Relaxed surfaces of Ba4Sb6O19 (I41/amd)

Miller indices refer to the conventional cell with roughly a = 7.5 Å, c = 31.6 Å. A slab's termination, or an adsorbate's site, needn't be the most stable one. Unless it was free, the lattice is the bulk crystal's, which may come from another functional.

A (101) slab (32 Ba, 152 O and 48 Sb atoms), relaxed in r2SCAN with the first 106 atoms held:
232
Lattice="15.023 0 0 -3.7557 16.106 0 0 0 30.4088" pbc="T T F"
O 5.634 1.447 12.319
O 13.145 1.447 12.319
O 0.447 7.466 12.269
O 3.309 7.466 12.269
O 7.958 7.466 12.269
O 10.82 7.466 12.269
O 1.878 2.056 12.465
O 9.389 2.056 12.465
O -0.425 12.757 12.641
O 4.181 12.757 12.641
O 7.086 12.757 12.641
O 11.692 12.757 12.641
Ba -0.106 3.445 12.798
Ba 3.861 3.445 12.798
Ba 7.406 3.445 12.798
Ba 11.373 3.445 12.798
Sb -1.878 11.428 12.821
Sb 5.634 11.428 12.821
O -0.445 10.005 12.898
O 4.2 10.005 12.898
O 7.067 10.005 12.898
O 11.712 10.005 12.898
Ba 1.878 11.474 12.901
Ba 9.389 11.474 12.901
O 1.878 5.186 13.216
O 9.389 5.186 13.216
O 0.425 15.284 13.247
O 3.331 15.284 13.247
O 7.937 15.284 13.247
O 10.842 15.284 13.247
O 5.634 7.674 13.812
O 13.145 7.674 13.812
Sb 5.634 0.281 14.011
Sb 13.145 0.281 14.011
Sb -0.039 8.343 13.973
Sb 3.795 8.343 13.973
Sb 7.473 8.343 13.973
Sb 11.306 8.343 13.973
Ba 1.878 0.204 14.061
Ba 9.389 0.204 14.061
O 1.878 9.062 14.145
O 9.389 9.062 14.145
O 4.2 1.514 14.724
O 7.067 1.514 14.724
O 11.712 1.514 14.724
O 14.578 1.514 14.724
O -1.878 11.668 14.77
O 5.634 11.668 14.77
O 0.447 6.788 15.094
O 3.309 6.788 15.094
O 7.958 6.788 15.094
O 10.82 6.788 15.094
Sb 1.878 5.426 15.204
Sb 9.389 5.426 15.204
O 0.447 4.063 15.315
O 3.309 4.063 15.315
O 7.958 4.063 15.315
O 10.82 4.063 15.315
O 1.878 15.289 15.639
O 9.389 15.289 15.639
O -0.445 9.337 15.685
O 4.2 9.337 15.685
O 7.067 9.337 15.685
O 11.712 9.337 15.685
O 1.878 1.789 16.264
O 9.389 1.789 16.264
Ba 1.878 10.647 16.348
Ba 9.389 10.647 16.348
Sb -0.039 2.508 16.436
Sb 3.795 2.508 16.436
Sb 7.473 2.508 16.436
Sb 11.306 2.508 16.436
Sb -1.878 10.57 16.398
Sb 5.634 10.57 16.398
O 5.634 3.177 16.596
O 13.145 3.177 16.596
O 1.878 5.665 17.193
O 9.389 5.665 17.193
O -0.425 11.673 17.162
O 4.181 11.673 17.162
O 7.086 11.673 17.162
O 11.692 11.673 17.162
O 4.2 0.846 17.511
O 7.067 0.846 17.511
O 11.712 0.846 17.511
O 14.578 0.846 17.511
Ba -1.878 15.483 17.508
Ba 5.634 15.483 17.508
Ba -0.106 7.406 17.61
Ba 3.861 7.406 17.61
Ba 7.406 7.406 17.61
Ba 11.373 7.406 17.61
Sb 1.878 15.529 17.587
Sb 9.389 15.529 17.587
O 0.425 14.2 17.768
O 3.331 14.2 17.768
O 7.937 14.2 17.768
O 10.842 14.2 17.768
O 1.878 8.795 17.944
O 9.389 8.795 17.944
O 0.447 3.385 18.14
O 3.309 3.385 18.14
O 7.958 3.385 18.14
O 10.82 3.385 18.14
O -1.878 9.404 18.09
O 5.634 9.404 18.09
O 7.517 4.804 7.462
O 11.262 4.802 7.461
Sb 1.878 6.754 7.85
O 0.354 5.565 7.911
O 3.403 5.566 7.912
O 5.55 1.036 8.408
O 13.229 1.036 8.409
O 7.045 11.257 8.399
O 11.733 11.261 8.4
O -0.452 11.222 8.46
O 4.207 11.219 8.459
Ba 1.879 12.464 8.801
Ba 9.388 12.461 8.784
O 1.878 3.538 8.971
O 9.389 3.493 9.139
Sb 7.517 4.216 9.204
Sb 11.262 4.216 9.204
Sb 0.004 4.248 9.307
Sb 3.751 4.247 9.307
Sb -1.884 12.167 9.293
Sb 5.64 12.163 9.293
O 5.574 4.793 9.38
O 13.205 4.795 9.379
O 1.877 7.308 9.782
O -0.481 13.481 9.842
O 4.236 13.474 9.844
O 7.03 13.482 9.846
O 11.749 13.489 9.844
Ba 1.877 1.001 9.928
Ba 9.39 1.035 9.944
O 9.39 7.394 9.92
Ba 7.52 9.096 10.093
Ba 11.259 9.097 10.093
O -0.343 2.572 10.217
O 4.098 2.571 10.217
O 7.077 2.571 10.196
O 11.702 2.571 10.196
Ba -0.076 9.229 10.206
Ba 3.831 9.228 10.206
Sb 5.633 1.13 10.283
Sb 13.145 1.129 10.285
O 1.877 10.534 10.535
O 9.39 10.567 10.492
O 3.352 15.945 10.487
O 7.913 15.949 10.492
O 0.394 15.955 10.51
O 10.875 15.958 10.515
O 7.902 5.18 10.839
O 10.877 5.18 10.839
O 0.462 5.2 10.897
O 3.294 5.2 10.897
O -1.892 11.037 10.89
O 5.648 11.034 10.89
O 1.878 13.656 11.323
O 9.389 13.662 11.324
Sb 9.389 6.356 11.516
Sb 1.878 6.345 11.617
Sb -0.006 14.356 11.555
Sb 3.762 14.358 11.551
Sb 7.508 14.356 11.552
Sb 11.27 14.354 11.556
O -1.877 15.041 11.736
O 5.633 15.043 11.74
O 1.879 11.914 18.669
O 9.389 11.916 18.673
Sb 9.389 4.506 18.792
Sb 1.878 4.495 18.893
Sb 0.003 12.601 18.857
Sb 3.749 12.599 18.858
Sb 7.517 12.601 18.854
Sb 11.265 12.603 18.853
O -1.878 13.295 19.085
O 5.634 13.301 19.086
O 7.973 5.651 19.512
O 10.806 5.651 19.512
O 1.864 15.924 19.519
O 9.403 15.92 19.519
O 0.391 5.672 19.569
O 3.365 5.671 19.57
O 1.878 0.284 19.917
O 9.39 0.318 19.874
O -0.402 11.009 19.917
O 4.16 11.012 19.921
O 7.117 11.002 19.898
O 11.659 10.999 19.894
Sb -1.878 9.723 20.124
Sb 5.634 9.721 20.126
Ba 7.436 1.623 20.203
Ba 11.343 1.622 20.203
O -0.435 8.28 20.213
O 4.19 8.28 20.213
O 7.17 8.28 20.192
O 11.61 8.279 20.192
Ba 0.009 1.754 20.316
Ba 3.747 1.755 20.316
O 1.877 3.457 20.489
Ba 1.877 9.816 20.464
Ba 9.391 9.85 20.481
O 9.39 3.543 20.627
O 0.481 13.475 20.563
O 3.275 13.483 20.565
O 7.992 13.476 20.567
O 10.786 13.468 20.565
O 5.694 6.058 21.029
O 13.085 6.056 21.029
Sb 7.516 6.604 21.102
Sb 11.263 6.604 21.102
Sb 1.871 14.794 21.116
Sb 9.396 14.79 21.116
Sb 0.005 6.635 21.205
Sb 3.751 6.635 21.205
O 1.878 7.358 21.27
O 9.389 7.314 21.438
Ba -1.877 14.496 21.624
Ba 5.633 14.493 21.608
O 3.304 15.738 21.95
O 7.963 15.735 21.949
O -1.961 9.815 22
O 5.717 9.816 22.001
O 0.466 15.7 22.01
O 10.801 15.696 22.009
O 7.865 5.286 22.497
O 10.914 5.286 22.498
Sb 9.389 4.097 22.559
O 0.006 6.049 22.948
O 3.75 6.047 22.947

A (211) slab (32 Ba, 152 O and 48 Sb atoms), relaxed in r2SCAN with the first 86 atoms held:
232
Lattice="16.5381 0 0 -5.1175 15.9976 0 0 0 29.0591" pbc="T T F"
O 8.418 2.955 12.109
O 12.04 10.905 12.075
O 0.484 3.682 12.348
Ba -0.18 7.828 12.321
O 10.621 13.286 12.259
Sb 5.575 15.855 12.439
Ba 8.089 7.779 12.462
O -0.723 12.113 12.5
Ba -2.787 15.911 12.509
O 5.764 2.506 12.588
O 4.374 4.926 12.786
O 7.937 12.864 12.765
O 5.667 11.292 12.865
O -3.262 13.337 12.915
Sb 7.416 1.491 12.984
Sb 4.857 9.489 12.984
Sb 13.126 9.489 12.984
O 12.977 5.642 13.054
O 4.048 7.687 13.104
O 1.778 6.115 13.204
O 5.341 14.053 13.183
O 9.068 0.476 13.381
Sb 4.139 3.124 13.53
Ba 12.501 3.068 13.46
O 10.438 6.866 13.469
Ba 1.626 11.2 13.507
Ba 9.895 11.15 13.648
O 9.231 15.297 13.621
O -0.907 5.693 13.709
O 6.414 0.026 13.86
O -2.325 8.074 13.894
O 11.753 0.488 14.039
Ba 8.894 4.708 14.038
O -0.983 14.466 13.995
Sb 0.718 4.62 14.057
O 6.317 8.812 14.138
Sb -1.858 12.65 14.126
Sb 6.411 12.668 14.074
O 0.723 9.049 14.237
O -2.603 10.82 14.207
O 3.875 1.24 14.304
O 11.667 9.295 14.308
O 2.429 3.631 14.479
O 3.771 10.024 14.58
O 7.65 2.447 14.729
Sb 13.979 6.235 14.654
O 8.992 8.84 14.83
O -0.247 3.175 15.001
O 7.546 11.231 15.005
O 14.023 1.651 15.102
O 10.698 3.422 15.072
O 5.104 3.659 15.171
Sb -0.107 15.8 15.235
Sb 8.162 15.819 15.183
Ba 2.527 7.763 15.271
Sb 10.703 7.851 15.252
O -0.332 11.983 15.27
O 7.286 14.002 15.314
O 13.746 4.397 15.415
O 5.007 12.445 15.449
O 12.327 6.778 15.6
Ba 1.526 1.32 15.661
O -2.928 13.171 15.688
Ba 9.795 1.271 15.802
O 0.983 5.605 15.84
Sb 7.281 9.347 15.779
Ba -1.081 9.403 15.849
O 2.352 11.995 15.928
O 9.643 6.356 16.105
O 0.962 14.415 16.126
O 7.372 4.784 16.205
Sb 6.563 2.981 16.325
Sb 14.832 2.981 16.325
O -1.556 6.829 16.255
Sb 4.004 10.98 16.325
O 5.754 1.179 16.444
O 9.565 15.132 16.394
O 7.047 7.545 16.523
O -1.634 15.604 16.544
O 5.657 9.965 16.721
O 12.144 0.358 16.809
Ba 3.331 4.692 16.847
Ba 9.09 12.557 16.8
Sb 0.728 12.614 16.87
Ba 11.6 4.642 16.988
O 10.937 8.789 16.961
Sb -0.711 3.261 8.094
O 13.881 4.045 8.137
O 5.23 6.563 8.131
O 9.259 7.806 8.103
O 7.934 14.331 8.101
O 4.188 15.485 8.103
O 10.922 5.661 8.161
O 9.133 11.545 8.181
O 10.784 14.671 8.268
O 1.613 0.182 8.413
Ba 2.815 6.131 8.463
Ba -2.362 13.917 8.649
O 6.599 0.699 8.684
O 15.399 1.47 8.719
Sb 1.68 12.67 8.655
Sb 9.485 13.302 8.685
O 6.57 9.303 8.783
O 0.824 9.755 8.795
Ba 5.478 13.676 8.856
Sb 12.335 4.743 8.983
Ba 4.078 1.232 9.071
O 2.611 3.25 9.13
O 3.75 8.74 9.124
Sb 9.154 6.349 9.209
Ba 12.881 0.674 9.262
O -0.539 9.695 9.262
O 9.059 1.909 9.511
Sb 5.604 7.867 9.486
O 2.883 11.421 9.537
Sb 0.088 0.037 9.568
Sb 8.217 0.117 9.552
O 11.563 3.124 9.585
Ba 10.634 9.714 9.615
O -0.025 4 9.707
O 11.253 12.302 9.673
O 0.014 12.517 9.743
O 8.853 4.513 9.782
O 2.391 14.131 9.753
O 7.36 6.675 10.054
Sb 2.403 9.613 10.245
O -2.603 12.028 10.323
O 12.842 5.844 10.421
O 8.612 13.254 10.4
Ba 6.188 4.272 10.472
O -1.25 15.332 10.52
O 4.677 6.429 10.608
Ba 7.213 11.025 10.554
O -4.028 14.576 10.598
O 10.156 7.019 10.734
O 4.669 15.398 10.742
O 9.876 15.727 10.734
O 0.88 1.407 10.797
Sb 9.901 3.055 10.768
Sb 1.573 3.301 10.773
O 2.295 5.155 10.764
Sb -0.92 11.076 10.798
O 2.099 7.747 10.937
O 7.21 0.548 11.276
O 0.829 10.26 11.343
Sb 12.237 12.724 11.296
O 5.869 8.85 11.387
O 7.293 15.389 11.495
O 9.036 9.858 11.619
O 11.004 1.728 11.713
O 12.318 8.201 11.734
O -1.937 9.647 11.673
Ba 0.651 14.421 11.736
O 3.12 2.534 11.899
O 10.72 4.544 11.884
Sb 3.254 6.355 11.938
Sb 11.604 6.403 11.919
O 3.407 10.145 11.852
Sb 8.975 14.377 11.946
O -4.234 15.22 17.183
O 15.926 1.575 17.284
O 2.98 9.545 17.27
O 8.332 10.016 17.332
Sb -0.147 6.095 17.388
Sb 8.085 6.169 17.353
O 0.707 7.957 17.416
Sb -2.63 14.045 17.373
Ba 5.634 14.12 17.439
O 8.015 2.424 17.582
O -0.857 4.281 17.582
O 2.498 2.528 17.746
O 13.397 2.8 17.666
O 0.397 10.764 17.686
O -0.969 13.042 17.783
O 5.468 3.571 17.853
O 4.257 11.931 18.033
Sb 10.545 15.722 17.973
O 10.724 2.348 18.219
O 9.279 4.873 18.278
O 8.881 7.469 18.493
O 10.772 10.976 18.503
O -3.55 12.642 18.464
Sb 12.436 1.312 18.602
O 1.346 5.522 18.568
Sb 9.725 9.237 18.597
Sb 1.541 9.387 18.599
O 7.337 12.806 18.612
O 1.545 13.137 18.647
O 10.414 13.893 18.748
O 13.988 0.103 18.908
Ba 4.418 1.256 18.871
O 6.755 6.044 18.89
O -1.3 6.632 18.922
Ba 13.029 8.993 18.87
O -2.179 14.955 19.132
Sb 9.09 3.11 19.207
O 4.156 5.789 19.301
Ba 6.375 10.558 19.331
O 3.694 14.467 19.412
O 6.191 15.83 19.442
Ba 0.892 2.945 19.543
Sb 3.174 12.496 19.531
O 0.07 0.322 19.638
Sb 5.773 4.5 19.55
O 2.548 8.037 19.653
O 10.987 8.225 19.733
Sb 11.456 12.427 19.72
O -0.167 9.251 19.795
O 2.116 10.803 19.851
O 8.788 1.359 20.063
Sb 2.39 6.153 20.111
O 8.546 9.547 20.076
Ba -0.607 12.003 20.058
O 7.544 3.873 20.193
O 12.779 2.103 20.299
Sb -3.524 15.448 20.406
O 4.849 3.256 20.55
O 10.265 4.013 20.524
Sb -0.771 7.568 20.518
Ba 8.296 14.027 20.498
O -2.696 10.82 20.601
Sb 4.594 15.762 20.615
Ba 9.036 6.444 20.672
O 12.481 10.929 20.759
O 4.399 12.165 20.877
Ba 12.591 4.266 20.97
O 10.08 12.36 20.983
O -4.09 13.781 21.041
O 2.262 4.633 21.138
O 2.407 0.911 21.162
O 0.711 6.719 21.264
O 14.09 7.573 21.264

A (211) slab (32 Ba, 152 O and 48 Sb atoms), relaxed in r2SCAN with the first 86 atoms held:
232
Lattice="16.5381 0 0 -5.1175 15.9976 0 0 0 29.0591" pbc="T T F"
O 8.418 2.955 12.109
O 12.04 10.905 12.075
O 0.484 3.682 12.348
Ba -0.18 7.828 12.321
O 10.621 13.286 12.259
Sb 5.575 15.855 12.439
Ba 8.089 7.779 12.462
O -0.723 12.113 12.5
Ba -2.787 15.911 12.509
O 5.764 2.506 12.588
O 4.374 4.926 12.786
O 7.937 12.864 12.765
O 5.667 11.292 12.865
O -3.262 13.337 12.915
Sb 7.416 1.491 12.984
Sb 4.857 9.489 12.984
Sb 13.126 9.489 12.984
O 12.977 5.642 13.054
O 4.048 7.687 13.104
O 1.778 6.115 13.204
O 5.341 14.053 13.183
O 9.068 0.476 13.381
Sb 4.139 3.124 13.53
Ba 12.501 3.068 13.46
O 10.438 6.866 13.469
Ba 1.626 11.2 13.507
Ba 9.895 11.15 13.648
O 9.231 15.297 13.621
O -0.907 5.693 13.709
O 6.414 0.026 13.86
O -2.325 8.074 13.894
O 11.753 0.488 14.039
Ba 8.894 4.708 14.038
O -0.983 14.466 13.995
Sb 0.718 4.62 14.057
O 6.317 8.812 14.138
Sb -1.858 12.65 14.126
Sb 6.411 12.668 14.074
O 0.723 9.049 14.237
O -2.603 10.82 14.207
O 3.875 1.24 14.304
O 11.667 9.295 14.308
O 2.429 3.631 14.479
O 3.771 10.024 14.58
O 7.65 2.447 14.729
Sb 13.979 6.235 14.654
O 8.992 8.84 14.83
O -0.247 3.175 15.001
O 7.546 11.231 15.005
O 14.023 1.651 15.102
O 10.698 3.422 15.072
O 5.104 3.659 15.171
Sb -0.107 15.8 15.235
Sb 8.162 15.819 15.183
Ba 2.527 7.763 15.271
Sb 10.703 7.851 15.252
O -0.332 11.983 15.27
O 7.286 14.002 15.314
O 13.746 4.397 15.415
O 5.007 12.445 15.449
O 12.327 6.778 15.6
Ba 1.526 1.32 15.661
O -2.928 13.171 15.688
Ba 9.795 1.271 15.802
O 0.983 5.605 15.84
Sb 7.281 9.347 15.779
Ba -1.081 9.403 15.849
O 2.352 11.995 15.928
O 9.643 6.356 16.105
O 0.962 14.415 16.126
O 7.372 4.784 16.205
Sb 6.563 2.981 16.325
Sb 14.832 2.981 16.325
O -1.556 6.829 16.255
Sb 4.004 10.98 16.325
O 5.754 1.179 16.444
O 9.565 15.132 16.394
O 7.047 7.545 16.523
O -1.634 15.604 16.544
O 5.657 9.965 16.721
O 12.144 0.358 16.809
Ba 3.331 4.692 16.847
Ba 9.09 12.557 16.8
Sb 0.728 12.614 16.87
Ba 11.6 4.642 16.988
O 10.937 8.789 16.961
Sb -0.712 3.261 8.097
O 13.88 4.045 8.136
O 5.227 6.565 8.128
O 9.26 7.806 8.105
O 7.933 14.324 8.103
O 4.193 15.483 8.106
O 10.921 5.659 8.16
O 9.138 11.541 8.181
O 10.783 14.669 8.267
O 1.602 0.179 8.403
Ba 2.809 6.127 8.465
Ba -2.379 13.908 8.64
O 6.593 0.677 8.688
O 15.394 1.471 8.721
Sb 1.68 12.675 8.654
Sb 9.488 13.298 8.687
O 6.566 9.304 8.784
O 0.817 9.732 8.795
Ba 5.471 13.671 8.864
Ba 4.06 1.226 9.016
Sb 12.334 4.742 8.982
O 2.602 3.245 9.127
O 3.744 8.733 9.123
Sb 9.153 6.349 9.209
Ba 12.875 0.672 9.261
O -0.543 9.692 9.26
O 9.054 1.911 9.51
Sb 5.602 7.866 9.487
O 2.877 11.413 9.527
Sb 0.085 0.039 9.567
Sb 8.218 0.116 9.551
O 11.561 3.123 9.584
Ba 10.636 9.708 9.62
O -0.029 4.001 9.711
O 11.255 12.302 9.671
O 0.011 12.516 9.738
O 8.852 4.513 9.783
O 2.4 14.122 9.76
O 7.358 6.674 10.053
Sb 2.403 9.609 10.245
O -2.604 12.027 10.323
O 12.84 5.844 10.421
O 8.614 13.251 10.401
Ba 6.186 4.265 10.476
O -1.269 15.335 10.502
O 4.677 6.428 10.607
Ba 7.214 11.023 10.555
O -4.029 14.576 10.597
O 10.155 7.018 10.734
O 4.672 15.399 10.742
O 9.874 15.724 10.732
O 0.878 1.405 10.797
Sb 9.9 3.055 10.767
Sb 1.573 3.301 10.772
O 2.297 5.154 10.765
Sb -0.921 11.077 10.799
O 2.098 7.747 10.941
O 7.214 0.548 11.278
O 0.829 10.261 11.34
Sb 12.237 12.724 11.298
O 5.868 8.849 11.387
O 7.293 15.388 11.495
O 9.038 9.857 11.62
O 11.004 1.728 11.711
O 12.319 8.2 11.734
O -1.937 9.648 11.672
Ba 0.637 14.435 11.722
O 3.408 10.146 11.849
O 3.117 2.534 11.902
O 10.72 4.543 11.884
Sb 3.255 6.354 11.938
Sb 11.604 6.403 11.919
Sb 8.974 14.377 11.947
O -4.234 15.222 17.183
O 15.927 1.576 17.283
O 2.982 9.543 17.269
O 8.334 10.016 17.331
Sb -0.148 6.095 17.388
Sb 8.085 6.169 17.353
O 0.708 7.956 17.416
Sb -2.631 14.044 17.375
Ba 5.632 14.12 17.438
O 8.015 2.425 17.581
O -0.857 4.28 17.582
O 2.498 2.527 17.748
O 13.397 2.801 17.667
O 0.399 10.763 17.684
O -0.97 13.04 17.785
O 5.466 3.569 17.854
O 4.259 11.931 18.032
Sb 10.545 15.723 17.972
O 10.724 2.35 18.218
O 9.278 4.873 18.28
O 8.871 7.471 18.494
O 10.773 10.975 18.513
O -3.557 12.645 18.465
Sb 12.435 1.313 18.601
O 1.347 5.521 18.567
Sb 9.73 9.232 18.597
Sb 1.544 9.387 18.598
O 7.335 12.808 18.609
O 1.548 13.137 18.645
O 10.411 13.896 18.747
O 13.989 0.106 18.907
Ba 4.419 1.253 18.871
O 6.754 6.043 18.89
O -1.296 6.627 18.927
Ba 13.031 9.04 18.912
O -2.179 14.956 19.132
Sb 9.089 3.11 19.207
O 4.156 5.789 19.298
Ba 6.382 10.557 19.331
O 3.695 14.468 19.412
O 6.19 15.832 19.44
Ba 0.891 2.946 19.543
Sb 5.772 4.501 19.548
Sb 3.177 12.497 19.531
O 0.071 0.325 19.636
O 2.551 8.036 19.652
O 10.988 8.212 19.727
Sb 11.45 12.435 19.728
O -0.16 9.251 19.795
O 2.121 10.802 19.85
O 8.786 1.357 20.06
Sb 2.392 6.154 20.109
O 8.552 9.544 20.077
Ba -0.591 12.004 20.067
O 7.537 3.865 20.192
O 12.777 2.103 20.299
Sb -3.524 15.451 20.406
O 10.261 4.01 20.526
Sb -0.764 7.569 20.518
Ba 8.289 14.035 20.499
O 4.844 3.262 20.554
O -2.687 10.886 20.649
Sb 4.594 15.763 20.615
Ba 9.047 6.453 20.672
O 12.477 10.931 20.743
O 4.402 12.166 20.877
Ba 12.589 4.27 20.957
O 10.066 12.376 20.982
O -4.099 13.789 21.044
O 2.269 4.631 21.136
O 2.408 0.915 21.158
O 0.717 6.716 21.264
O 14.099 7.598 21.268

A (114) slab (24 Ba, 114 O and 36 Sb atoms), relaxed in r2SCAN with the first 60 atoms held:
174
Lattice="10.6228 0 0 5.3114 18.9246 0 0 0 28.9618" pbc="T T F"
O 4.6 5.187 12.27
O 8.678 5.169 12.296
O 6.639 11.338 12.492
O 11.951 15.139 12.621
Sb 5.284 3.382 12.703
Ba 10.698 3.492 12.654
O 3.984 10.466 12.661
Sb 7.94 12.876 12.657
Ba 13.353 12.871 12.778
O 9.31 14.294 12.793
O 1.957 1.522 13.013
O 6.01 1.522 13.013
O 9.295 1.522 13.013
O 3.999 7.675 13.232
Ba 8.042 9.099 13.248
Sb 10.595 18.587 13.322
O 6.639 6.83 13.404
Sb 2.628 9.094 13.368
O 9.295 11.503 13.364
Ba 5.386 18.477 13.371
O 11.951 10.632 13.533
O 13.99 16.8 13.729
O 9.912 16.783 13.755
O 6.655 4.033 13.971
Sb 7.967 5.508 14.111
O 11.951 7.794 14.058
Sb 10.623 14.971 14.111
O 3.984 3.222 14.165
O 9.28 6.983 14.252
O 7.256 13.141 14.494
O 11.334 13.158 14.468
O 3.984 0.385 14.69
O 9.295 4.186 14.819
Sb 2.683 1.923 14.855
Sb 10.65 11.354 14.901
Ba 5.237 11.464 14.852
O 11.951 18.438 14.859
Ba 7.892 1.918 14.975
O 1.313 3.341 14.991
O 3.355 9.494 15.21
O 6.639 9.494 15.21
O 9.924 9.494 15.21
O 11.935 15.647 15.43
Ba 7.892 17.07 15.445
Sb 10.65 7.634 15.52
O 1.328 0.55 15.562
Ba 5.237 7.524 15.569
O 9.295 14.802 15.602
Sb 13.306 17.065 15.566
O 14.606 18.603 15.731
O 7.256 5.847 15.927
O 11.334 5.83 15.953
O 9.28 12.005 16.168
Sb 10.623 4.018 16.309
Sb 7.967 13.48 16.309
O 14.606 15.766 16.255
O 11.951 11.194 16.363
O 6.655 14.955 16.45
O 3.367 2.188 16.691
O 9.912 2.205 16.666
O 12.149 15.002 7.523
Ba 7.086 15.524 7.59
O 3.45 7.714 8.085
O 14.582 17.235 8.23
O 6.654 17.843 8.185
O 8.792 13.751 8.324
Sb 10.656 6.418 8.483
O 9.098 10.866 8.528
O 6.963 4.509 8.637
O 11.382 4.622 8.641
O 5.521 4.784 8.613
Ba 5.873 7.789 8.576
Ba 13.264 11.951 8.649
Sb 13.449 15.78 8.552
Ba 5.452 2.27 8.885
Sb 10.696 2.632 8.925
O 12.084 9.729 8.956
O 14.603 14.329 8.971
Sb 7.929 12.194 9.091
O 6.353 13.411 9.06
O 3.438 1.082 9.336
O 9.919 0.737 9.438
O 9.077 6.2 9.636
Sb 5.454 17.918 9.621
Sb 2.656 8.441 9.67
O 6.651 10.755 9.693
Ba 3.102 4.882 9.844
O 4.111 9.893 9.765
O 11.93 6.949 9.87
O 5.974 15.981 9.967
O 9.184 3.368 10.122
O 12.473 16.225 10.14
Ba 10.404 14.515 10.252
O 1.365 2.581 10.47
Sb 7.885 4.889 10.465
O 4.043 7.163 10.498
Sb 5.313 14.23 10.527
O 11.945 12.582 10.604
O 6.643 6.382 10.67
Ba 10.559 10.484 10.817
O 4.53 12.433 10.874
O 8.677 12.511 10.885
Sb 2.731 1.137 11.093
Ba 7.963 1.094 11.059
Sb 5.318 10.607 11.125
O 6.655 18.63 11.058
O 6.624 3.465 11.17
O 14.646 17.68 11.172
O 4.036 2.715 11.316
O 6.04 8.799 11.541
O 12.629 8.908 11.543
O 14.521 14.943 11.725
Sb 13.28 16.461 11.938
O 9.317 18.756 11.886
Sb 5.288 6.986 11.953
O 6.607 14.14 11.986
O 11.999 17.952 12.1
O 11.977 8.294 16.877
Ba 5.308 0.427 17.002
Sb 10.661 0.395 17.04
Sb 13.196 9.844 16.995
O 6.588 12.172 17.007
O 9.372 7.502 17.143
Ba 8.082 9.887 17.162
O 3.926 11.277 17.256
O 6.005 17.494 17.408
O 12.576 17.546 17.394
O 9.3 4.617 17.622
O 9.313 17.414 17.59
Sb 8.074 6.136 17.679
Sb 5.256 15.629 17.687
O 1.212 3.912 17.823
O 3.921 8.393 17.905
O 6.634 7.487 18.012
Ba 10.773 15.359 17.991
O 8.592 13.744 18.172
O 3.838 4.246 18.339
O 4.552 13.864 18.289
O 1.321 1.07 18.389
O 6.864 4.674 18.434
Sb 2.581 2.615 18.465
Ba 1.874 6.429 18.535
Sb 5.268 12.018 18.485
O 9.417 0.359 18.665
O 12.423 10.024 18.831
O 5.957 10.197 18.816
O 14.611 16.387 19.097
Sb 13.426 17.938 19.089
O 4.067 1.4 19.205
O 6.48 15.607 19.232
O 6.957 1.097 19.373
Sb 5.277 4.793 19.402
Sb 5.358 8.4 19.353
Ba 8.036 17.777 19.621
Ba 10.01 3.208 19.701
O 8.709 6.211 19.671
O 6.518 12.699 19.83
O 10.156 6.176 19.949
O 4.608 6.478 19.88
Sb 7.751 14.279 19.936
O 3.905 11.922 20.073
O 9.249 15.411 20.119
O 1.93 3.093 20.17
Sb 13.378 10.419 20.426
O 12.254 17.338 20.36
Sb 5.495 1.502 20.509
O 6.724 8.297 20.661
O 3.95 8.958 20.663
O 5.609 3.477 20.754
Ba 9.019 8.28 21.036
Ba 4.605 14.424 21.019
O 12.116 10.539 21.736
O 6.979 14.495 21.657
O 4.975 0.718 22.05
